Relaxed structures: BaHfAu2Ga2

Films of BaHfAu2Ga2 with (11-20) faces were cut to different thicknesses. Each has the bulk's composition, and bare surfaces. The in-plane lattice was held at the bulk's, and all atoms relaxed.

BaHfAu2Ga2 (P-6m2), relaxed in PBEsol:
{"group": "P-6m2", "cell": {"a": 4.448, "c": 7.79}, "sites": [["Au", "2h", "1/3", "2/3", 0.3099], ["Ba", "1a", 0, 0, 0], ["Ga", "2i", "2/3", "1/3", 0.3216], ["Hf", "1b", 0, 0, 0.5]]}

The (11-20) surface of BaHfAu2Ga2 (P-6m2), 4.4 Å film, relaxed in r2SCAN:
12
Lattice="7.8936 0 0 0 7.7518 0 0 0 15.2242" pbc="T T F"
Ga 2.519 6.391 6.324
Ga 5.375 6.391 6.324
Au 2.438 1.381 6.483
Au 5.455 1.381 6.483
Ba 0 3.859 6.483
Hf 3.947 3.852 6.89
Hf 3.947 7.728 8.334
Au 2.438 5.257 8.742
Au 5.455 5.257 8.742
Ba 0 7.735 8.741
Ga 2.519 2.515 8.9
Ga 5.375 2.515 8.9

The (11-20) surface of BaHfAu2Ga2 (P-6m2), 4.4 Å film, relaxed in PBEsol:
12
Lattice="7.7896 0 0 0 7.7049 0 0 0 15.2242" pbc="T T F"
Ga 2.466 6.365 6.313
Ga 5.323 6.365 6.313
Au 2.402 1.376 6.498
Au 5.387 1.376 6.498
Ba 0 3.809 6.51
Hf 3.895 3.824 6.893
Hf 3.895 7.677 8.331
Au 2.402 5.228 8.727
Au 5.387 5.228 8.727
Ba 0 7.662 8.714
Ga 2.466 2.512 8.911
Ga 5.323 2.512 8.911

The (11-20) surface of BaHfAu2Ga2 (P-6m2), 6.7 Å film, relaxed in r2SCAN:
18
Lattice="7.8936 0 0 0 7.7518 0 0 0 17.4485" pbc="T T F"
Ba 0 3.876 6.091
Ga 2.632 6.368 6.39
Ga 5.261 6.368 6.39
Au 2.549 1.225 6.766
Au 5.345 1.225 6.766
Hf 3.947 4.052 7.127
Ba 0 0.168 8.724
Ga 2.146 2.742 8.724
Ga 5.747 2.742 8.724
Au 1.732 5.257 8.724
Au 6.161 5.257 8.724
Hf 3.947 7.375 8.724
Hf 3.947 4.052 10.322
Au 2.549 1.225 10.683
Au 5.345 1.225 10.683
Ga 2.632 6.368 11.058
Ga 5.261 6.368 11.058
Ba 0 3.876 11.357

The (11-20) surface of BaHfAu2Ga2 (P-6m2), 6.7 Å film, relaxed in PBEsol:
18
Lattice="7.7896 0 0 0 7.7049 0 0 0 17.4485" pbc="T T F"
Ba 0 3.846 6.267
Ga 2.595 6.337 6.317
Ga 5.195 6.337 6.317
Au 2.462 1.228 6.656
Au 5.328 1.228 6.656
Hf 3.895 3.862 6.73
Ga 2.319 2.735 8.724
Ga 5.471 2.735 8.724
Au 2.292 5.292 8.724
Au 5.498 5.292 8.724
Hf 3.895 7.638 8.724
Ba 0 7.681 8.724
Hf 3.895 3.862 10.718
Au 2.462 1.228 10.792
Au 5.328 1.228 10.792
Ga 2.595 6.337 11.132
Ga 5.195 6.337 11.132
Ba 0 3.846 11.182

The (11-20) surface of BaHfAu2Ga2 (P-6m2), 8.9 Å film, relaxed in r2SCAN:
24
Lattice="7.8936 0 0 0 7.7518 0 0 0 19.6727" pbc="T T F"
Ba 0 3.871 6.148
Ga 2.602 6.367 6.356
Ga 5.292 6.367 6.356
Au 2.472 1.239 6.562
Au 5.422 1.239 6.562
Hf 3.947 3.946 6.716
Ba 0 7.715 8.534
Hf 3.947 7.706 8.623
Ga 2.475 2.677 8.712
Ga 5.418 2.677 8.712
Au 2.43 5.229 8.819
Au 5.464 5.229 8.819
Au 2.43 1.353 10.854
Au 5.464 1.353 10.854
Hf 3.947 3.83 11.05
Ga 2.475 6.553 10.961
Ga 5.418 6.553 10.961
Ba 0 3.839 11.139
Hf 3.947 0.07 12.956
Au 2.472 5.115 13.111
Au 5.422 5.115 13.111
Ga 2.602 2.491 13.317
Ga 5.292 2.491 13.317
Ba 0 7.746 13.524

The (11-20) surface of BaHfAu2Ga2 (P-6m2), 8.9 Å film, relaxed in PBEsol:
24
Lattice="7.7896 0 0 0 7.7049 0 0 0 19.6727" pbc="T T F"
Ba 0 3.804 6.208
Ga 2.565 6.336 6.364
Ga 5.225 6.336 6.364
Au 2.44 1.237 6.581
Au 5.349 1.237 6.581
Hf 3.895 3.878 6.721
Ba 0 7.678 8.555
Ga 2.424 2.663 8.733
Ga 5.366 2.663 8.733
Hf 3.895 7.688 8.657
Au 2.393 5.208 8.791
Au 5.396 5.208 8.791
Au 2.393 1.355 10.882
Au 5.396 1.355 10.882
Ga 2.424 6.516 10.94
Ga 5.366 6.516 10.94
Hf 3.895 3.835 11.016
Ba 0 3.825 11.118
Hf 3.895 0.025 12.952
Au 2.44 5.089 13.092
Au 5.349 5.089 13.092
Ga 2.565 2.483 13.308
Ga 5.225 2.483 13.308
Ba 0 7.657 13.465
